Relaxed structures: P-6m2 WN(0001) on Pm-3n Nb3Au(111)

7 cells of WN(0001) on 1 of Nb3Au(111), with [5-4-10] along [10-1]; the film is strained by −2.2% and −2.2% in the plane and +1.8% along its normal. The learned potential PET-MAD placed the film on the substrate, for up to three pairs of terminations. DFT then relaxed up to 6 Å on each side of the interface, with the rest of the substrate held and the rest of the film rigid, and the same atoms of each slab alone.

The interface (8 Au, 28 N, 24 Nb and 28 W atoms), relaxed in r2SCAN+rVV10:
88
Lattice="7.3587 0 0 -3.6793 6.3728 0 0 0 35.84" pbc="T T F"
Au -0.007 4.253 6.53
Nb 1.726 0.169 7.209
Nb 6.346 1.427 7.212
Nb 2.949 4.786 7.211
Au 3.676 2.122 7.718
Nb 0.849 2.538 8.544
Nb -1.915 4.368 8.545
Nb 1.059 5.843 8.545
Au 0.002 0 9.476
Nb 2.783 0.534 9.975
Nb 5.501 2.143 9.976
Nb 2.748 3.698 9.978
Au -0.002 4.245 10.761
Nb 5.471 0 11.554
Nb 0.944 1.63 11.558
Nb 4.62 4.74 11.558
Au 3.679 2.124 12.263
Nb -0.953 2.616 12.992
Nb 1.887 4.237 12.989
Nb -0.937 5.889 12.991
Au -3.678 6.37 13.818
Nb 4.605 0.596 14.539
Nb 1.9 2.088 14.544
Nb 4.536 3.681 14.542
Au 0.001 4.247 15.046
Nb 1.776 0.038 16.162
Nb 6.435 1.518 16.165
Nb 2.821 4.813 16.164
Au 3.679 2.124 16.961
Nb 0.984 2.802 17.269
Nb -1.742 4.117 17.272
Nb 0.752 5.822 17.269
W 3.677 6.369 18.286
W 4.806 0.967 19.429
W 2.109 1.721 19.43
W -0.528 2.683 19.436
W 4.116 3.679 19.429
W 1.615 4.573 19.438
W -1.091 5.485 19.44
N 1.046 3.005 20.89
N -1.603 3.958 20.89
N 0.548 5.776 20.889
N 1.582 0.309 21.012
N 6.292 1.218 21.013
N 3.675 2.122 20.966
N 3.151 4.841 21.012
W 4.721 0.908 22.341
W 2.1 1.822 22.342
W -0.539 2.735 22.336
W 4.202 3.635 22.341
W 1.572 4.54 22.336
W -1.047 5.466 22.336
W 3.674 6.37 22.296
N 1.578 0.302 23.787
N 6.298 1.216 23.789
N 3.675 2.122 23.787
N 1.04 3.034 23.781
N -1.578 3.946 23.78
N 3.148 4.846 23.787
N 0.522 5.758 23.782
W 4.723 0.908 25.249
W 2.094 1.819 25.249
W -0.534 2.729 25.249
W 4.197 3.639 25.249
W 1.569 4.55 25.249
W -1.059 5.46 25.249
W 3.671 6.371 25.249
N 1.569 0.301 26.648
N 6.3 1.211 26.648
N 3.672 2.122 26.648
N 1.043 3.032 26.648
N -1.585 3.942 26.648
N 3.146 4.853 26.648
N 0.518 5.763 26.648
W 4.724 0.908 28.173
W 2.096 1.819 28.173
W -0.532 2.729 28.173
W 4.198 3.639 28.173
W 1.57 4.55 28.173
W -1.058 5.46 28.173
W 3.673 6.371 28.173
N 1.569 0.298 29.331
N 6.3 1.208 29.331
N 3.672 2.119 29.331
N 1.044 3.029 29.331
N -1.585 3.939 29.331
N 3.146 4.85 29.331
N 0.518 5.76 29.331

The strained slab of P-6m2 WN(0001) alone (28 N and 28 W atoms), relaxed in r2SCAN+rVV10:
56
Lattice="7.3587 0 0 -3.6793 6.3728 0 0 0 23.04" pbc="T T F"
W 4.725 0.905 6.533
W 2.097 1.816 6.533
W -0.531 2.726 6.533
W 4.2 3.636 6.533
W 1.572 4.547 6.533
W -1.057 5.457 6.533
W 3.674 6.368 6.533
N 1.573 0.297 7.997
N 6.304 1.208 7.997
N 3.676 2.118 7.997
N 1.047 3.028 7.997
N -1.581 3.939 7.997
N 3.15 4.849 7.997
N 0.522 5.76 7.997
W 4.721 0.905 9.438
W 2.093 1.815 9.438
W -0.535 2.726 9.438
W 4.196 3.636 9.438
W 1.568 4.547 9.438
W -1.061 5.457 9.438
W 3.67 6.367 9.438
N 1.57 0.301 10.905
N 6.301 1.211 10.905
N 3.673 2.121 10.905
N 1.045 3.032 10.905
N -1.583 3.942 10.905
N 3.147 4.853 10.905
N 0.519 5.763 10.905
W 4.719 0.909 12.365
W 2.09 1.819 12.365
W -0.538 2.729 12.365
W 4.193 3.64 12.365
W 1.565 4.55 12.365
W -1.063 5.461 12.365
W 3.667 6.371 12.365
N 1.565 0.301 13.763
N 6.296 1.212 13.763
N 3.668 2.122 13.763
N 1.04 3.033 13.763
N -1.589 3.943 13.763
N 3.142 4.853 13.763
N 0.514 5.764 13.763
W 4.72 0.909 15.288
W 2.092 1.819 15.288
W -0.536 2.729 15.288
W 4.194 3.64 15.288
W 1.566 4.55 15.288
W -1.062 5.461 15.288
W 3.669 6.371 15.288
N 1.565 0.298 16.447
N 6.296 1.209 16.447
N 3.668 2.119 16.447
N 1.04 3.03 16.447
N -1.588 3.94 16.447
N 3.142 4.85 16.447
N 0.514 5.761 16.447

The interface (8 Au, 28 N, 24 Nb and 28 W atoms), relaxed in r2SCAN+rVV10:
88
Lattice="7.3587 0 0 -3.6793 6.3728 0 0 0 35.84" pbc="T T F"
Nb 1.691 0.19 6.574
Nb 6.349 1.379 6.577
Nb 2.992 4.811 6.573
Au 3.678 2.122 6.982
Nb 0.806 2.604 7.798
Nb -1.835 4.37 7.8
Nb 1.026 5.776 7.798
Au -3.676 6.372 8.824
Nb 2.798 0.535 9.271
Nb 5.494 2.152 9.271
Nb 2.742 3.686 9.273
Au -0.002 4.245 10.078
Nb 5.463 0.003 10.866
Nb 0.951 1.636 10.869
Nb 4.62 4.73 10.871
Au 3.679 2.124 11.572
Nb -0.932 2.649 12.322
Nb 1.848 4.238 12.318
Nb -0.916 5.856 12.325
Au -3.679 6.371 13.11
Nb 4.587 0.532 13.828
Nb 1.848 2.132 13.832
Nb 4.605 3.705 13.83
Au 0.002 4.245 14.579
Nb 1.945 0.008 15.32
Nb 6.38 1.672 15.324
Nb 2.72 4.688 15.319
Au 3.681 2.123 16.069
Nb 0.936 2.693 16.936
Nb -1.809 4.217 16.937
Nb 0.883 5.832 16.937
Au -3.676 6.37 17.243
W 2.709 0.548 18.277
W 5.531 2.068 18.276
W 2.806 3.748 18.28
W 0.003 4.248 19.308
W 0.57 1.584 19.475
W -2.588 5.089 19.476
W 2.028 6.069 19.475
N 1.564 0.302 21.004
N 6.318 1.2 21.003
N 1.041 3.038 20.962
N -1.563 3.954 20.962
N 3.164 4.869 21.004
N 0.532 5.752 20.962
N 3.682 2.124 21.058
W 3.165 0.618 22.264
W 0.52 1.514 22.332
W 5.246 2.428 22.264
W 2.636 3.326 22.264
W 0.004 4.248 22.298
W -2.622 5.168 22.333
W 2.113 6.063 22.332
N 6.305 1.218 23.749
N 3.681 2.124 23.746
N 1.055 3.038 23.743
N -1.572 3.941 23.744
N 3.155 4.849 23.747
N 0.525 5.766 23.744
N 1.585 0.305 23.75
W 3.159 0.606 25.212
W 0.531 1.517 25.212
W 5.261 2.427 25.212
W 2.633 3.337 25.212
W 0.005 4.248 25.212
W -2.623 5.158 25.212
W 2.107 6.069 25.212
N 1.582 0.303 26.611
N 6.313 1.213 26.611
N 3.685 2.123 26.611
N 1.057 3.034 26.611
N -1.571 3.944 26.611
N 3.159 4.855 26.611
N 0.531 5.765 26.611
W 3.159 0.607 28.136
W 0.531 1.518 28.136
W 5.262 2.428 28.136
W 2.634 3.339 28.136
W 0.006 4.249 28.136
W -2.622 5.159 28.136
W 2.108 6.07 28.136
N 1.585 0.301 29.294
N 6.316 1.212 29.294
N 3.688 2.122 29.294
N 1.059 3.033 29.294
N -1.569 3.943 29.294
N 3.162 4.853 29.294
N 0.534 5.764 29.294

The interface (8 Au, 28 N, 24 Nb and 28 W atoms), relaxed in r2SCAN+rVV10:
88
Lattice="7.3587 0 0 -3.6793 6.3728 0 0 0 35.84" pbc="T T F"
Au -0.007 4.253 6.709
Nb 1.726 0.169 7.388
Nb 6.346 1.427 7.391
Nb 2.949 4.786 7.39
Au 3.676 2.122 7.897
Nb 0.849 2.538 8.723
Nb -1.915 4.368 8.724
Nb 1.059 5.843 8.724
Au 0.002 0 9.655
Nb 2.783 0.534 10.154
Nb 5.501 2.143 10.155
Nb 2.748 3.698 10.157
Au -0.002 4.245 10.939
Nb 5.471 0 11.733
Nb 0.944 1.63 11.736
Nb 4.62 4.74 11.737
Au 3.679 2.124 12.442
Nb -0.929 2.632 13.237
Nb 1.859 4.255 13.236
Nb -0.937 5.862 13.236
Au 7.356 0.002 13.89
Nb 4.661 0.489 14.694
Nb 1.775 2.095 14.69
Nb 4.602 3.795 14.69
Au -0.001 4.247 15.433
Nb 1.742 0.003 16.196
Nb 6.485 1.51 16.205
Nb 2.807 4.863 16.204
Au 3.681 2.124 16.729
Nb 1.111 2.887 17.652
Nb -1.736 3.971 17.653
Nb 0.622 5.891 17.652
N -0.001 4.251 19.071
N 3.182 0.588 19.219
N 0.533 1.535 19.198
N 5.261 2.466 19.22
N 2.595 3.327 19.22
N -2.62 5.146 19.199
N 2.084 6.072 19.199
W 1.579 0.297 20.44
W 6.313 1.224 20.441
W 3.143 4.86 20.443
W 3.679 2.127 20.454
W 1.052 3.034 20.52
W -1.58 3.948 20.52
W 0.527 5.771 20.52
N 3.147 0.61 21.918
N 0.524 1.516 21.918
N 5.259 2.426 21.92
N 2.631 3.346 21.92
N 0 4.252 21.932
N -2.63 5.166 21.918
N 2.107 6.074 21.914
W 1.574 0.303 23.379
W 6.309 1.212 23.379
W 3.678 2.122 23.38
W 1.05 3.03 23.41
W -1.581 3.946 23.411
W 3.155 4.858 23.382
W 0.528 5.768 23.412
N 3.155 0.607 24.853
N 0.526 1.517 24.853
N 5.257 2.428 24.853
N 2.629 3.338 24.853
N 0.001 4.248 24.853
N -2.627 5.159 24.853
N 2.103 6.069 24.853
W 1.582 0.304 26.326
W 6.312 1.214 26.326
W 3.684 2.124 26.326
W 1.056 3.035 26.326
W -1.572 3.945 26.326
W 3.159 4.856 26.326
W 0.531 5.766 26.326
N 3.158 0.606 27.733
N 0.53 1.517 27.733
N 5.26 2.427 27.733
N 2.632 3.337 27.733
N 0.004 4.248 27.733
N -2.624 5.158 27.733
N 2.107 6.069 27.733
W 1.582 0.301 29.173
W 6.313 1.211 29.173
W 3.684 2.121 29.173
W 1.056 3.032 29.173
W -1.572 3.942 29.173
W 3.159 4.853 29.173
W 0.531 5.763 29.173

The strained slab of P-6m2 WN(0001) alone (28 N and 28 W atoms), relaxed in r2SCAN+rVV10:
56
Lattice="7.3587 0 0 -3.6793 6.3728 0 0 0 23.04" pbc="T T F"
N 3.148 0.609 6.582
N 0.52 1.52 6.582
N 5.25 2.43 6.582
N 2.622 3.34 6.582
N -0.006 4.251 6.582
N -2.634 5.161 6.582
N 2.097 6.072 6.582
W 1.572 0.307 7.738
W 6.303 1.218 7.738
W 3.675 2.128 7.738
W 1.046 3.039 7.738
W -1.582 3.949 7.738
W 3.149 4.859 7.738
W 0.521 5.77 7.738
N 3.147 0.613 9.259
N 0.519 1.523 9.259
N 5.25 2.434 9.259
N 2.622 3.344 9.259
N -0.007 4.255 9.259
N -2.635 5.165 9.259
N 2.096 6.075 9.259
W 1.568 0.309 10.668
W 6.299 1.219 10.668
W 3.671 2.13 10.668
W 1.043 3.04 10.668
W -1.585 3.951 10.668
W 3.145 4.861 10.668
W 0.517 5.771 10.668
N 3.151 0.611 12.126
N 0.523 1.521 12.126
N 5.253 2.432 12.126
N 2.625 3.342 12.126
N -0.003 4.252 12.126
N -2.631 5.163 12.126
N 2.1 6.073 12.126
W 1.578 0.308 13.599
W 6.309 1.218 13.599
W 3.68 2.128 13.599
W 1.052 3.039 13.599
W -1.576 3.949 13.599
W 3.155 4.86 13.599
W 0.527 5.77 13.599
N 3.154 0.61 15.006
N 0.526 1.521 15.006
N 5.257 2.431 15.006
N 2.629 3.341 15.006
N 0 4.252 15.006
N -2.628 5.162 15.006
N 2.103 6.073 15.006
W 1.578 0.305 16.446
W 6.309 1.215 16.446
W 3.681 2.125 16.446
W 1.053 3.036 16.446
W -1.575 3.946 16.446
W 3.155 4.856 16.446
W 0.527 5.767 16.446
